Relaxed structures from a DFT study of the etch step (*O)SiF3 + H2O(g) → *OH + SiF3(OH)(g) (H2O breaking the last Si-O back bond; once the site has reacted with 1 HF) on amorphous SiO2 with 4.1 OH per nm²

They can include metastable forms and reference structures, such as a clean host or a free molecule. Learned potentials proposed many of the starting structures, and made any amorphous part.

A slab (F3H11O58Si29), relaxed in r2SCAN+rVV10 with the first 34 atoms held:
101
Lattice="12.0481 0 0 -0.1842 12.0409 0 0 0 25" pbc="T T F"
H 6.495 8.504 6
H 1.397 2.37 6.221
H 5.891 4.253 6.189
H 11.44 11.547 6.235
O 0.269 11.591 6.618
O 0.771 2.226 6.933
O 8.161 3.645 7.092
H 10.633 4.226 7.212
Si 6.606 3.958 7.436
Si 6.571 8.685 7.449
Si 0.771 0.764 7.654
O 7.192 10.182 7.744
H 2.94 4.14 7.884
Si 9.444 3.98 8.027
O 5.941 2.668 8.148
O 7.549 7.546 8.092
O 5.076 8.57 8.086
O 2.237 0.405 8.21
O 6.488 5.182 8.481
O 9.145 0.083 8.704
O 11.695 0.874 8.784
O 9.067 5.368 8.81
O 3.884 10.753 8.875
O 9.703 2.679 8.951
Si 7.654 6.183 8.968
Si 7.948 10.878 9.001
Si 3.326 0.06 9.347
Si 10.2 1.178 9.301
Si 4.285 9.267 9.312
O 8.806 9.659 9.647
O 2.968 8.441 9.835
O 6.863 11.426 10.101
O 5.329 9.28 10.562
O 2.308 11.819 10.685
Si 3.024 4.297 9.328
O 3.018 5.892 9.473
O 4.469 1.165 9.659
Si 5.361 2.512 9.656
O 4.393 3.75 9.991
O 1.82 3.58 10.141
O 7.285 6.454 10.512
Si 2.839 7.026 10.576
O 6.552 2.616 10.761
O 10.355 1.093 10.901
Si 9.159 9.467 11.232
O 1.381 6.791 11.262
O 11.747 3.292 11.525
O 4.106 7.047 11.6
O 10.632 10.004 11.55
O 9.068 3.189 11.709
Si 1.313 3.312 11.658
O 8.987 7.949 11.739
Si 7.083 11.507 11.713
Si 7.639 2.45 11.944
Si 10.476 2.374 11.898
Si 4.976 8.399 11.926
Si 7.664 7.041 11.966
Si 1.983 0.278 12.132
O 7.958 0.877 12.07
O 8.104 10.331 12.105
O 1.944 1.913 12.214
O 0.304 11.788 12.35
O 6.399 7.921 12.525
O 1.727 4.582 12.618
Si 1.171 6.119 12.728
O 5.82 11.407 12.719
Si 11.373 10.619 12.849
O 4.041 9.275 12.905
O 8.066 5.91 13.042
H 7.573 5.089 13.146
O 2.726 11.608 13.251
O 10.732 1.87 13.395
O 7.149 2.946 13.416
O 11.735 6.076 13.407
O 0.161 9.368 13.454
O 1.934 7.204 13.689
O 10.318 11.31 13.883
Si 3.382 10.308 13.97
Si 1.146 8.477 14.383
Si 5.917 11.485 14.377
Si 10.262 0.771 14.493
H 7.542 9.923 14.487
F 8.348 8.173 14.705
O 8.746 1.21 14.844
Si 7.374 2.066 14.806
O 6.178 0.979 14.866
O 2.301 9.491 14.877
O 7.203 10.702 14.935
O 4.541 10.852 14.939
Si 11.553 6.282 15.031
O 9.982 6.255 15.38
O 0.177 7.719 15.458
Si 8.647 7.024 15.738
O 11.196 0.829 15.809
F 7.426 6.031 15.797
H 7.161 4.011 15.922
O 0.141 5.051 15.863
H 1.081 5.042 16.048
O 7.334 3.077 16.055
H 11.095 1.58 16.396
F 8.735 7.696 17.146

A slab (F3H11O58Si29), relaxed in r2SCAN+rVV10 with the first 34 atoms held:
101
Lattice="12.0481 0 0 -0.1842 12.0409 0 0 0 25" pbc="T T F"
H 6.495 8.504 6
H 1.397 2.37 6.221
H 5.891 4.253 6.189
H 11.44 11.547 6.235
O 0.269 11.591 6.618
O 0.771 2.226 6.933
O 8.161 3.645 7.092
H 10.633 4.226 7.212
Si 6.606 3.958 7.436
Si 6.571 8.685 7.449
Si 0.771 0.764 7.654
O 7.192 10.182 7.744
H 2.94 4.14 7.884
Si 9.444 3.98 8.027
O 5.941 2.668 8.148
O 7.549 7.546 8.092
O 5.076 8.57 8.086
O 2.237 0.405 8.21
O 6.488 5.182 8.481
O 9.145 0.083 8.704
O 11.695 0.874 8.784
O 9.067 5.368 8.81
O 3.884 10.753 8.875
O 9.703 2.679 8.951
Si 7.654 6.183 8.968
Si 7.948 10.878 9.001
Si 3.326 0.06 9.347
Si 10.2 1.178 9.301
Si 4.285 9.267 9.312
O 8.806 9.659 9.647
O 2.968 8.441 9.835
O 6.863 11.426 10.101
O 5.329 9.28 10.562
O 2.308 11.819 10.685
Si 3.015 4.298 9.332
O 3.006 5.892 9.481
O 4.471 1.165 9.66
Si 5.362 2.515 9.662
O 4.385 3.748 9.989
O 1.808 3.588 10.151
O 7.291 6.484 10.498
Si 2.84 7.029 10.586
O 6.545 2.625 10.78
O 10.355 1.11 10.902
Si 9.168 9.462 11.227
O 1.388 6.797 11.286
O 11.73 3.3 11.547
O 10.653 9.987 11.521
O 4.113 7.049 11.602
Si 1.301 3.316 11.668
Si 7.099 11.514 11.708
O 9.055 3.215 11.777
O 8.985 7.952 11.75
Si 10.465 2.373 11.913
Si 4.981 8.399 11.93
O 7.999 0.878 12.017
Si 7.618 2.442 11.977
Si 7.649 7.043 11.966
Si 1.993 0.281 12.135
O 8.137 10.35 12.107
O 1.934 1.915 12.215
O 0.312 11.787 12.346
O 6.404 7.927 12.537
O 1.698 4.581 12.637
O 5.856 11.43 12.737
H 8.568 5.186 12.781
Si 1.167 6.121 12.751
Si 11.408 10.586 12.816
O 4.035 9.284 12.89
O 7.908 5.85 13.012
O 2.736 11.616 13.257
O 10.727 1.844 13.403
O 11.701 6.114 13.385
O 0.215 9.341 13.393
O 7.133 2.812 13.472
O 1.939 7.184 13.72
O 10.346 11.247 13.87
Si 3.389 10.307 13.97
Si 1.169 8.477 14.382
H 7.949 10.382 14.406
Si 5.945 11.4 14.399
Si 10.305 0.71 14.481
O 8.764 1.036 14.83
Si 7.417 1.949 14.844
O 2.306 9.5 14.883
O 7.124 10.425 14.896
O 4.551 10.812 14.95
O 6.224 0.869 14.965
Si 11.392 6.436 14.962
O 9.804 6.722 15.13
O 0.158 7.773 15.451
O 11.256 0.771 15.783
O 11.837 5.13 15.81
H 7.208 3.873 15.962
F 7.491 5.84 15.992
O 7.499 2.965 16.086
H 11.215 1.549 16.341
Si 8.726 6.761 16.303
F 8.2 8.208 16.539
H -0.078 5.228 16.755
F 9.372 6.236 17.636

A slab (F3H11O58Si29), relaxed in r2SCAN+rVV10 with the first 34 atoms held:
101
Lattice="12.0481 0 0 -0.1842 12.0409 0 0 0 25" pbc="T T F"
H 6.495 8.504 6
H 1.397 2.37 6.221
H 5.891 4.253 6.189
H 11.44 11.547 6.235
O 0.269 11.591 6.618
O 0.771 2.226 6.933
O 8.161 3.645 7.092
H 10.633 4.226 7.212
Si 6.606 3.958 7.436
Si 6.571 8.685 7.449
Si 0.771 0.764 7.654
O 7.192 10.182 7.744
H 2.94 4.14 7.884
Si 9.444 3.98 8.027
O 5.941 2.668 8.148
O 7.549 7.546 8.092
O 5.076 8.57 8.086
O 2.237 0.405 8.21
O 6.488 5.182 8.481
O 9.145 0.083 8.704
O 11.695 0.874 8.784
O 9.067 5.368 8.81
O 3.884 10.753 8.875
O 9.703 2.679 8.951
Si 7.654 6.183 8.968
Si 7.948 10.878 9.001
Si 3.326 0.06 9.347
Si 10.2 1.178 9.301
Si 4.285 9.267 9.312
O 8.806 9.659 9.647
O 2.968 8.441 9.835
O 6.863 11.426 10.101
O 5.329 9.28 10.562
O 2.308 11.819 10.685
Si 3.02 4.292 9.33
O 3.014 5.887 9.474
O 4.471 1.163 9.659
Si 5.364 2.511 9.659
O 4.389 3.744 9.992
O 1.811 3.576 10.141
O 7.293 6.461 10.506
Si 2.844 7.025 10.575
O 6.557 2.613 10.763
O 10.354 1.115 10.902
Si 9.161 9.466 11.228
O 1.386 6.792 11.265
O 11.738 3.301 11.549
O 10.634 10.008 11.539
O 4.113 7.044 11.596
Si 1.309 3.308 11.661
O 8.995 7.945 11.724
Si 7.091 11.508 11.715
O 9.056 3.213 11.777
Si 10.471 2.375 11.919
Si 4.984 8.393 11.926
O 7.994 0.872 12.034
Si 7.62 2.438 11.969
Si 7.665 7.042 11.963
Si 1.985 0.273 12.134
O 8.102 10.321 12.104
O 1.937 1.909 12.215
O 0.307 11.782 12.351
O 6.408 7.915 12.533
O 1.734 4.577 12.616
H 8.553 5.15 12.748
Si 1.176 6.111 12.726
O 5.841 11.43 12.741
Si 11.377 10.609 12.843
O 4.047 9.27 12.901
O 7.968 5.866 13.027
O 2.729 11.602 13.25
O 10.731 1.854 13.408
O 7.101 2.847 13.441
O 11.731 6.064 13.391
O 0.164 9.35 13.435
O 1.932 7.189 13.697
O 10.325 11.29 13.882
Si 3.381 10.297 13.968
Si 1.141 8.468 14.378
Si 5.925 11.455 14.404
Si 10.267 0.745 14.502
H 7.538 9.879 14.465
F 8.332 8.134 14.691
Si 7.373 2.02 14.838
O 8.749 1.163 14.854
O 2.294 9.483 14.871
O 7.199 10.64 14.942
O 4.538 10.826 14.943
O 6.189 0.924 14.958
Si 11.549 6.272 15.017
O 9.971 6.223 15.339
O 0.159 7.714 15.446
Si 8.659 7.013 15.747
O 11.21 0.798 15.812
O 0.149 5.045 15.846
H 7.156 3.983 15.886
F 7.435 6.04 15.878
O 7.375 3.064 16.06
H 1.075 5.077 16.088
H 11.11 1.542 16.409
F 8.829 7.724 17.128

A slab (F3H13O59Si29), relaxed in r2SCAN+rVV10 with the first 34 atoms held:
104
Lattice="12.0481 0 0 -0.1842 12.0409 0 0 0 25" pbc="T T F"
H 6.495 8.504 6
H 1.397 2.37 6.221
H 5.891 4.253 6.189
H 11.44 11.547 6.235
O 0.269 11.591 6.618
O 0.771 2.226 6.933
O 8.161 3.645 7.092
H 10.633 4.226 7.212
Si 6.606 3.958 7.436
Si 6.571 8.685 7.449
Si 0.771 0.764 7.654
O 7.192 10.182 7.744
H 2.94 4.14 7.884
Si 9.444 3.98 8.027
O 5.941 2.668 8.148
O 7.549 7.546 8.092
O 5.076 8.57 8.086
O 2.237 0.405 8.21
O 6.488 5.182 8.481
O 9.145 0.083 8.704
O 11.695 0.874 8.784
O 9.067 5.368 8.81
O 3.884 10.753 8.875
O 9.703 2.679 8.951
Si 7.654 6.183 8.968
Si 7.948 10.878 9.001
Si 3.326 0.06 9.347
Si 10.2 1.178 9.301
Si 4.285 9.267 9.312
O 8.806 9.659 9.647
O 2.968 8.441 9.835
O 6.863 11.426 10.101
O 5.329 9.28 10.562
O 2.308 11.819 10.685
Si 3.018 4.294 9.33
O 3.01 5.888 9.477
O 4.472 1.163 9.66
Si 5.361 2.513 9.658
O 4.389 3.747 9.991
O 1.812 3.568 10.137
O 7.293 6.461 10.506
Si 2.836 7.026 10.579
O 6.559 2.623 10.759
O 10.356 1.113 10.901
Si 9.159 9.465 11.231
O 1.384 6.786 11.274
O 11.744 3.303 11.548
O 10.636 9.995 11.542
O 4.107 7.049 11.599
Si 1.316 3.309 11.66
O 8.987 7.947 11.735
Si 7.093 11.514 11.716
O 9.067 3.216 11.776
Si 10.481 2.373 11.917
Si 4.977 8.396 11.926
O 7.997 0.879 12.024
Si 7.629 2.445 11.955
Si 7.655 7.043 11.963
Si 1.983 0.272 12.133
O 8.103 10.328 12.106
O 1.936 1.906 12.213
O 0.307 11.773 12.341
O 6.4 7.915 12.53
O 1.75 4.573 12.61
Si 1.192 6.104 12.743
H 8.561 5.17 12.764
Si 11.394 10.589 12.84
O 5.847 11.454 12.751
O 4.058 9.283 12.909
O 7.947 5.866 13.031
O 2.725 11.603 13.252
O 10.743 1.844 13.403
O 7.113 2.85 13.434
O 11.751 6.052 13.41
O 0.187 9.336 13.428
O 1.955 7.191 13.695
O 10.35 11.269 13.89
Si 3.378 10.303 13.974
Si 1.157 8.453 14.384
Si 5.917 11.48 14.414
Si 10.302 0.726 14.499
H 7.478 9.862 14.557
F 8.112 8.132 14.731
O 8.768 1.134 14.83
Si 7.414 2.002 14.804
O 2.301 9.482 14.879
O 4.53 10.854 14.948
O 6.196 0.956 14.972
Si 11.515 6.283 15.028
O 7.193 10.682 14.968
O 9.912 6.342 15.259
O 0.171 7.703 15.447
Si 8.577 7.027 15.747
O 11.205 0.825 15.825
H 7.142 3.942 15.903
O 0.069 5.082 15.901
F 7.425 5.972 15.926
O 7.552 3.078 16.022
H 11.493 4.407 16.225
H 11.031 1.613 16.364
H 9.295 3.233 16.659
O 10.23 3.267 16.947
F 8.755 7.725 17.136
H 10.198 3.34 17.906

A slab (F3H13O59Si29), relaxed in r2SCAN+rVV10 with the first 34 atoms held:
104
Lattice="12.0481 0 0 -0.1842 12.0409 0 0 0 25" pbc="T T F"
H 6.495 8.504 6
H 1.397 2.37 6.221
H 5.891 4.253 6.189
H 11.44 11.547 6.235
O 0.269 11.591 6.618
O 0.771 2.226 6.933
O 8.161 3.645 7.092
H 10.633 4.226 7.212
Si 6.606 3.958 7.436
Si 6.571 8.685 7.449
Si 0.771 0.764 7.654
O 7.192 10.182 7.744
H 2.94 4.14 7.884
Si 9.444 3.98 8.027
O 5.941 2.668 8.148
O 7.549 7.546 8.092
O 5.076 8.57 8.086
O 2.237 0.405 8.21
O 6.488 5.182 8.481
O 9.145 0.083 8.704
O 11.695 0.874 8.784
O 9.067 5.368 8.81
O 3.884 10.753 8.875
O 9.703 2.679 8.951
Si 7.654 6.183 8.968
Si 7.948 10.878 9.001
Si 3.326 0.06 9.347
Si 10.2 1.178 9.301
Si 4.285 9.267 9.312
O 8.806 9.659 9.647
O 2.968 8.441 9.835
O 6.863 11.426 10.101
O 5.329 9.28 10.562
O 2.308 11.819 10.685
Si 3.018 4.293 9.332
O 3.013 5.888 9.483
O 4.473 1.162 9.659
Si 5.363 2.512 9.659
O 4.387 3.744 9.992
O 1.808 3.579 10.144
O 7.293 6.458 10.505
Si 2.843 7.028 10.582
O 6.559 2.623 10.76
O 10.361 1.114 10.9
Si 9.163 9.465 11.228
O 1.387 6.794 11.277
O 10.639 9.999 11.532
O 11.74 3.3 11.559
O 4.109 7.053 11.606
Si 1.311 3.307 11.664
O 8.995 7.944 11.717
Si 7.095 11.516 11.713
O 9.066 3.214 11.784
Si 10.477 2.365 11.928
Si 4.988 8.397 11.932
O 8.007 0.876 12.007
Si 7.627 2.44 11.96
Si 7.667 7.039 11.962
Si 1.986 0.273 12.133
O 8.107 10.327 12.111
O 1.942 1.909 12.214
O 0.309 11.779 12.343
O 6.411 7.909 12.529
O 1.738 4.574 12.623
H 8.563 5.147 12.736
Si 1.184 6.107 12.736
Si 11.392 10.595 12.833
O 5.855 11.458 12.752
O 4.066 9.284 12.914
O 7.978 5.86 13.021
O 2.728 11.602 13.249
O 10.742 1.833 13.41
O 7.102 2.829 13.437
O 11.739 6.056 13.408
O 0.192 9.335 13.407
O 1.942 7.177 13.714
O 10.341 11.259 13.881
Si 3.386 10.308 13.977
H 7.739 10.139 14.328
Si 1.155 8.468 14.376
Si 5.923 11.462 14.418
Si 10.301 0.718 14.516
F 8.417 8.171 14.615
O 8.749 1.089 14.804
Si 7.412 1.989 14.816
O 2.303 9.483 14.875
O 7.138 10.559 14.949
O 6.196 0.936 14.982
Si 11.538 6.295 15.024
O 4.526 10.861 14.957
O 9.965 6.233 15.361
O 0.16 7.727 15.444
Si 8.664 7.081 15.716
O 11.188 0.8 15.841
H 7.152 3.935 15.894
O 0.109 5.068 15.89
F 7.423 6.131 15.851
O 7.544 3.066 16.022
H 1.045 5.052 16.099
H 10.98 1.584 16.403
H 10.865 3.801 16.695
H 9.441 3.187 16.814
O 10.368 3.055 17.059
F 8.835 7.819 17.081

A slab (F3H13O59Si29), relaxed in r2SCAN+rVV10 with the first 34 atoms held:
104
Lattice="12.0481 0 0 -0.1842 12.0409 0 0 0 25" pbc="T T F"
H 6.495 8.504 6
H 1.397 2.37 6.221
H 5.891 4.253 6.189
H 11.44 11.547 6.235
O 0.269 11.591 6.618
O 0.771 2.226 6.933
O 8.161 3.645 7.092
H 10.633 4.226 7.212
Si 6.606 3.958 7.436
Si 6.571 8.685 7.449
Si 0.771 0.764 7.654
O 7.192 10.182 7.744
H 2.94 4.14 7.884
Si 9.444 3.98 8.027
O 5.941 2.668 8.148
O 7.549 7.546 8.092
O 5.076 8.57 8.086
O 2.237 0.405 8.21
O 6.488 5.182 8.481
O 9.145 0.083 8.704
O 11.695 0.874 8.784
O 9.067 5.368 8.81
O 3.884 10.753 8.875
O 9.703 2.679 8.951
Si 7.654 6.183 8.968
Si 7.948 10.878 9.001
Si 3.326 0.06 9.347
Si 10.2 1.178 9.301
Si 4.285 9.267 9.312
O 8.806 9.659 9.647
O 2.968 8.441 9.835
O 6.863 11.426 10.101
O 5.329 9.28 10.562
O 2.308 11.819 10.685
Si 3.012 4.299 9.331
O 2.998 5.893 9.475
O 4.47 1.167 9.661
Si 5.362 2.519 9.666
O 4.384 3.754 9.984
O 1.809 3.587 10.152
O 7.278 6.475 10.504
Si 2.833 7.026 10.583
O 6.527 2.635 10.803
O 10.357 1.094 10.9
Si 9.185 9.479 11.222
O 1.387 6.801 11.288
O 11.734 3.279 11.54
O 10.669 10.001 11.51
O 4.115 7.042 11.592
O 9.055 3.201 11.729
Si 1.3 3.315 11.669
O 9 7.962 11.733
Si 7.109 11.511 11.71
Si 10.454 2.372 11.898
Si 7.666 7.065 11.944
Si 4.965 8.399 11.916
O 7.981 0.883 12.016
Si 7.627 2.457 11.981
Si 2.002 0.287 12.136
O 8.152 10.356 12.101
O 1.953 1.921 12.218
O 0.321 11.801 12.35
O 6.399 7.941 12.525
O 1.68 4.583 12.637
Si 1.147 6.124 12.753
Si 11.433 10.583 12.809
O 5.875 11.396 12.758
O 4.022 9.272 12.886
O 7.921 5.911 13.037
O 2.746 11.614 13.26
O 10.691 1.853 13.399
O 11.676 6.145 13.354
O 0.251 9.335 13.354
O 7.182 2.798 13.5
H 8.744 5.975 13.544
O 1.934 7.169 13.729
O 10.388 11.231 13.886
Si 3.37 10.29 13.969
Si 1.154 8.459 14.382
Si 5.928 11.404 14.412
Si 10.332 0.7 14.47
H 6.993 7.324 14.484
O 8.76 0.911 14.813
Si 7.464 1.92 14.856
Si 11.292 6.471 14.923
O 2.296 9.485 14.886
O 7.131 10.424 14.945
O 4.556 10.767 14.945
O 6.241 0.859 14.981
O 9.704 6.841 14.985
H 8.004 10.835 14.972
H 7.288 8.759 15.146
O 7.343 7.775 15.265
O 0.107 7.78 15.421
O 11.278 0.805 15.77
O 11.653 5.139 15.763
O 7.612 2.876 16.128
H 7.461 3.826 16.1
H 11.331 1.639 16.241
Si 8.708 6.95 16.303
F 7.657 5.732 16.373
H 11.31 5.147 16.664
F 8.653 8.33 17.092
F 9.727 6.258 17.379

A slab (F3H13O59Si29), relaxed in r2SCAN+rVV10 with the first 34 atoms held:
104
Lattice="12.0481 0 0 -0.1842 12.0409 0 0 0 25" pbc="T T F"
H 6.495 8.504 6
H 1.397 2.37 6.221
H 5.891 4.253 6.189
H 11.44 11.547 6.235
O 0.269 11.591 6.618
O 0.771 2.226 6.933
O 8.161 3.645 7.092
H 10.633 4.226 7.212
Si 6.606 3.958 7.436
Si 6.571 8.685 7.449
Si 0.771 0.764 7.654
O 7.192 10.182 7.744
H 2.94 4.14 7.884
Si 9.444 3.98 8.027
O 5.941 2.668 8.148
O 7.549 7.546 8.092
O 5.076 8.57 8.086
O 2.237 0.405 8.21
O 6.488 5.182 8.481
O 9.145 0.083 8.704
O 11.695 0.874 8.784
O 9.067 5.368 8.81
O 3.884 10.753 8.875
O 9.703 2.679 8.951
Si 7.654 6.183 8.968
Si 7.948 10.878 9.001
Si 3.326 0.06 9.347
Si 10.2 1.178 9.301
Si 4.285 9.267 9.312
O 8.806 9.659 9.647
O 2.968 8.441 9.835
O 6.863 11.426 10.101
O 5.329 9.28 10.562
O 2.308 11.819 10.685
Si 3.016 4.292 9.331
O 3.009 5.886 9.484
O 4.473 1.163 9.659
Si 5.363 2.513 9.661
O 4.386 3.746 9.99
O 1.808 3.567 10.135
O 7.294 6.465 10.504
Si 2.837 7.028 10.582
O 6.549 2.625 10.777
O 10.362 1.119 10.901
Si 9.158 9.468 11.23
O 1.381 6.794 11.273
O 10.637 9.997 11.53
O 11.741 3.307 11.557
O 4.103 7.054 11.607
Si 1.313 3.307 11.659
O 8.983 7.952 11.736
Si 7.095 11.522 11.709
O 9.06 3.224 11.767
Si 10.472 2.381 11.915
Si 4.974 8.403 11.932
O 8.01 0.881 12.007
Si 7.627 2.444 11.969
Si 7.658 7.041 11.964
Si 1.981 0.27 12.133
O 8.111 10.34 12.114
O 1.931 1.905 12.213
O 0.3 11.776 12.342
O 6.397 7.906 12.536
O 1.751 4.574 12.606
H 8.547 5.149 12.75
Si 1.186 6.104 12.734
O 5.85 11.466 12.74
Si 11.395 10.583 12.83
O 4.046 9.304 12.89
O 7.954 5.86 13.023
O 2.712 11.6 13.254
O 10.715 1.851 13.407
O 11.743 6.043 13.404
O 0.18 9.324 13.412
O 7.143 2.826 13.461
O 1.943 7.18 13.705
O 10.34 11.253 13.881
Si 3.368 10.298 13.98
Si 1.15 8.456 14.381
H 7.837 10.294 14.425
Si 5.894 11.457 14.401
Si 10.293 0.717 14.486
O 8.744 1.029 14.817
Si 7.42 1.974 14.843
H 5.708 7.353 14.821
F 8.358 8.043 14.793
O 2.281 9.488 14.877
O 7.035 10.444 14.934
O 6.204 0.917 14.969
Si 11.591 6.251 15.035
O 4.502 10.876 14.953
O 10.023 6.149 15.385
O 0.161 7.714 15.449
H 5.962 8.734 15.396
O 5.404 7.952 15.508
O 11.237 0.789 15.791
O 0.279 5.052 15.83
Si 8.686 6.894 15.812
F 7.513 5.852 15.88
H 7.286 3.911 15.967
O 7.521 2.986 16.082
H 1.143 5.211 16.212
H 11.219 1.58 16.332
F 8.824 7.543 17.225

A slab (H12O58Si28), relaxed in r2SCAN+rVV10 with the first 34 atoms held:
98
Lattice="12.0481 0 0 -0.1842 12.0409 0 0 0 25" pbc="T T F"
H 6.495 8.504 6
H 1.397 2.37 6.221
H 5.891 4.253 6.189
H 11.44 11.547 6.235
O 0.269 11.591 6.618
O 0.771 2.226 6.933
O 8.161 3.645 7.092
H 10.633 4.226 7.212
Si 6.606 3.958 7.436
Si 6.571 8.685 7.449
Si 0.771 0.764 7.654
O 7.192 10.182 7.744
H 2.94 4.14 7.884
Si 9.444 3.98 8.027
O 5.941 2.668 8.148
O 7.549 7.546 8.092
O 5.076 8.57 8.086
O 2.237 0.405 8.21
O 6.488 5.182 8.481
O 9.145 0.083 8.704
O 11.695 0.874 8.784
O 9.067 5.368 8.81
O 3.884 10.753 8.875
O 9.703 2.679 8.951
Si 7.654 6.183 8.968
Si 7.948 10.878 9.001
Si 3.326 0.06 9.347
Si 10.2 1.178 9.301
Si 4.285 9.267 9.312
O 8.806 9.659 9.647
O 2.968 8.441 9.835
O 6.863 11.426 10.101
O 5.329 9.28 10.562
O 2.308 11.819 10.685
Si 3.018 4.303 9.332
O 3.028 5.897 9.474
O 4.472 1.162 9.658
Si 5.36 2.513 9.661
O 4.386 3.746 9.989
O 1.809 3.603 10.154
O 7.293 6.45 10.509
Si 2.846 7.027 10.585
O 6.54 2.615 10.785
O 10.34 1.114 10.902
Si 9.175 9.471 11.224
O 1.397 6.789 11.276
O 11.724 3.3 11.528
O 10.652 10.004 11.519
O 4.121 7.049 11.6
Si 1.295 3.326 11.668
O 8.988 7.953 11.722
Si 7.096 11.505 11.709
O 9.04 3.22 11.772
Si 10.459 2.382 11.907
Si 4.979 8.403 11.932
O 7.994 0.868 12.031
Si 7.612 2.43 11.98
Si 7.655 7.058 11.952
Si 1.987 0.287 12.132
O 8.133 10.342 12.108
O 1.937 1.924 12.209
O 0.299 11.814 12.334
O 6.409 7.927 12.532
O 1.676 4.585 12.645
H 8.485 5.124 12.707
Si 1.145 6.132 12.748
O 5.852 11.41 12.734
Si 11.411 10.602 12.816
O 4.035 9.283 12.895
O 7.976 5.883 13.029
O 11.672 6.154 13.323
O 2.72 11.61 13.257
O 10.716 1.861 13.398
O 0.243 9.366 13.365
O 7.134 2.809 13.477
O 1.928 7.187 13.715
O 10.35 11.262 13.872
Si 3.372 10.301 13.974
H 9.006 6.654 14.358
Si 1.15 8.473 14.378
H 7.91 10.283 14.381
Si 5.939 11.382 14.397
Si 10.32 0.726 14.483
Si 7.422 1.938 14.847
Si 11.178 6.587 14.841
O 9.68 7.171 14.831
O 8.785 1.06 14.861
O 2.298 9.488 14.889
O 7.115 10.41 14.905
O 4.536 10.816 14.949
O 6.232 0.854 14.951
O 0.103 7.788 15.41
O 11.354 5.233 15.726
O 11.298 0.803 15.764
O 7.484 2.96 16.093
H 6.902 3.722 16.078
H 11.355 1.636 16.236
H 11.095 5.285 16.648

A slab (H12O58Si28), relaxed in r2SCAN+rVV10 with the first 34 atoms held:
98
Lattice="12.0481 0 0 -0.1842 12.0409 0 0 0 25" pbc="T T F"
H 6.495 8.504 6
H 1.397 2.37 6.221
H 5.891 4.253 6.189
H 11.44 11.547 6.235
O 0.269 11.591 6.618
O 0.771 2.226 6.933
O 8.161 3.645 7.092
H 10.633 4.226 7.212
Si 6.606 3.958 7.436
Si 6.571 8.685 7.449
Si 0.771 0.764 7.654
O 7.192 10.182 7.744
H 2.94 4.14 7.884
Si 9.444 3.98 8.027
O 5.941 2.668 8.148
O 7.549 7.546 8.092
O 5.076 8.57 8.086
O 2.237 0.405 8.21
O 6.488 5.182 8.481
O 9.145 0.083 8.704
O 11.695 0.874 8.784
O 9.067 5.368 8.81
O 3.884 10.753 8.875
O 9.703 2.679 8.951
Si 7.654 6.183 8.968
Si 7.948 10.878 9.001
Si 3.326 0.06 9.347
Si 10.2 1.178 9.301
Si 4.285 9.267 9.312
O 8.806 9.659 9.647
O 2.968 8.441 9.835
O 6.863 11.426 10.101
O 5.329 9.28 10.562
O 2.308 11.819 10.685
Si 3.018 4.304 9.332
O 3.028 5.897 9.474
O 4.472 1.162 9.658
Si 5.36 2.513 9.661
O 4.386 3.746 9.99
O 1.809 3.605 10.155
O 7.291 6.447 10.509
Si 2.845 7.027 10.585
O 6.541 2.615 10.784
O 10.34 1.114 10.902
Si 9.176 9.47 11.224
O 1.397 6.788 11.276
O 11.725 3.3 11.529
O 10.653 10.003 11.519
O 4.12 7.05 11.6
Si 1.295 3.326 11.669
O 8.987 7.952 11.719
Si 7.096 11.504 11.709
O 9.041 3.219 11.774
Si 10.46 2.381 11.908
Si 4.978 8.403 11.931
O 7.994 0.868 12.031
Si 7.613 2.43 11.979
Si 7.654 7.058 11.951
Si 1.987 0.288 12.132
O 8.134 10.341 12.109
O 1.938 1.924 12.209
O 0.299 11.814 12.333
O 6.409 7.928 12.531
O 1.675 4.585 12.648
H 8.487 5.129 12.716
Si 1.145 6.133 12.749
O 5.854 11.409 12.736
Si 11.413 10.602 12.815
O 4.036 9.284 12.896
O 7.976 5.887 13.033
O 11.672 6.156 13.326
O 2.721 11.61 13.256
O 10.719 1.86 13.399
O 0.246 9.367 13.363
O 7.133 2.809 13.476
O 1.93 7.188 13.714
O 10.352 11.262 13.872
Si 3.372 10.302 13.975
H 8.997 6.699 14.351
Si 1.153 8.475 14.377
H 7.91 10.279 14.384
Si 5.94 11.381 14.398
Si 10.32 0.724 14.483
Si 7.423 1.939 14.846
Si 11.164 6.606 14.834
O 9.679 7.222 14.804
O 8.784 1.06 14.858
O 2.3 9.49 14.889
O 7.115 10.408 14.908
O 4.537 10.817 14.949
O 6.233 0.854 14.951
O 0.105 7.791 15.408
O 11.293 5.253 15.728
O 11.293 0.798 15.768
O 7.483 2.962 16.09
H 6.934 3.747 16.052
H 11.33 1.621 16.259
H 10.964 5.3 16.628
